Relaxed structures from a DFT study of gaseous IrF2(OH); name: difluoro(hydroxo)iridium

They can include metastable forms and fragments. An ion may have rearranged or come apart. Learned potentials proposed many of the starting structures.

The neutral form of IrF2(OH) (2 F, 1 H, 1 Ir and 1 O atoms, triplet), relaxed in ωB97X-D3(BJ):
5
pbc="F F F"
Ir 0.161 0.664 -0.237
F 0.396 0.253 -2.027
F 0.174 1.518 1.405
O -0.701 -0.899 0.287
H -0.03 -1.536 0.572

The cation of IrF2(OH) (2 F, 1 H, 1 Ir and 1 O atoms, charge +1, doublet), relaxed in ωB97X-D3(BJ):
5
pbc="F F F"
Ir 0.048 0.527 -0.197
F 0.429 0.498 -1.924
F 0.262 1.653 1.149
O -0.693 -0.999 0.339
H -0.046 -1.679 0.633

The anion of IrF2(OH) (2 F, 1 H, 1 Ir and 1 O atoms, charge -1, doublet), relaxed in ωB97X-D3(BJ):
5
pbc="F F F"
Ir 0.323 0.73 -0.02
F 0.571 -0.254 -1.696
F 0.194 1.884 1.528
O -0.589 -0.909 0.492
H -0.5 -1.451 -0.304
